Relaxed structures: amorphous Ta93Ti7 oxide

A learned potential made each cell by melting and quenching, and DFT then relaxed it at 0 K.

A cell of the glass, with its volume free (O69Ta26Ti2), relaxed in r2SCAN+rVV10:
97
Lattice="11.2446 0 0 0 11.2446 0 0 0 11.2446" pbc="T T T"
Ta 7.594 7.951 0.118
Ta 10.935 2.247 0.25
O 2.33 4.705 0.468
O 1.667 1.994 0.566
O 8.412 5.99 0.641
O 4.018 10.836 0.593
Ta 6.01 2.057 0.67
O 6.021 6.6 0.685
O 9.127 8.591 0.825
O 10.038 0.813 0.923
O 5.098 4.001 0.971
O 6.244 8.987 1.025
Ti 10.259 10.179 1.044
Ta 3.046 3.091 1.183
Ta 6.852 4.83 1.195
O 3.401 7.217 1.199
O 7.509 2.998 1.289
O 0.713 6.667 1.427
O 6.382 0.452 1.517
O 11.03 3.436 1.749
Ta 5.089 7.749 2.03
O 0.489 10.01 2.025
O 4.495 1.937 2.168
Ta 4.691 11.216 2.433
Ta 2.116 6.874 2.639
O 9.031 10.368 2.619
O 2.144 3.134 2.949
O 2.856 0.106 2.982
O 4.449 9.329 3.01
O 6.784 4.812 3.091
O 6.553 7.381 3.235
Ti 0.128 2.7 3.379
O 9.54 2.174 3.527
O 3.999 7.017 3.617
O 1.81 8.451 3.553
Ta 1.32 10.528 3.724
O 0.592 1.03 3.777
O 1.773 5.572 3.914
O 9.266 7.803 4.111
O 5.755 11.233 4.102
O 4.219 4.286 4.177
Ta 9.186 9.809 4.299
O 6.754 2.483 4.463
Ta 5.951 4.217 4.813
Ta 7.59 7.292 4.819
O 10.933 10.054 4.84
Ta 2.41 3.961 4.852
Ta 3.578 8.526 4.92
Ta 8.507 2.106 4.995
O 0.379 3.608 5.002
O 7.375 9.171 4.969
O 8.233 0.133 5.225
O 2.475 10.028 5.231
O 8.795 4.032 5.458
O 6.487 5.858 5.538
O 2.905 2.266 5.706
O 5.154 9.002 5.795
Ta 6.232 10.669 5.828
O 2.986 7.314 6.178
O 4.483 0.103 6.319
O 5.377 3.378 6.499
O 2.554 4.818 6.491
O 9.588 2.012 6.617
Ta 10.281 4.112 6.735
O 8.241 7.373 6.694
O 0.014 5.771 6.764
Ta 4.288 1.85 6.899
O 6.519 0.926 7.316
Ta 1.717 6.398 7.339
O 7.289 9.816 7.47
O 0.176 3.019 7.756
O 1.247 8.183 7.799
O 0.289 10.943 7.751
Ta 10.612 1.216 8.17
O 9.145 4.666 8.171
Ta 8.35 8.363 8.264
O 10.08 8.798 8.419
O 3.549 1.635 8.563
O 8.924 0.559 8.825
Ta 7.068 0.041 8.956
O 2.105 5.869 9.078
Ta 0.685 9.448 9.136
O 5.162 10.709 9.275
O 8.062 6.961 9.584
O 2.235 10.514 9.571
O 0.206 1.506 9.8
O 7.546 9.401 9.905
Ta 8.866 4.996 10.042
Ta 3.72 0.285 10.092
O 6.689 1.392 10.226
O 10.781 5.743 10.301
O 7.156 4.39 10.402
O 1.243 8.028 10.377
O 9.669 3.369 10.612
O 10.818 10.076 10.562
Ta 1.214 6.213 10.836
O 4.127 2.064 10.97
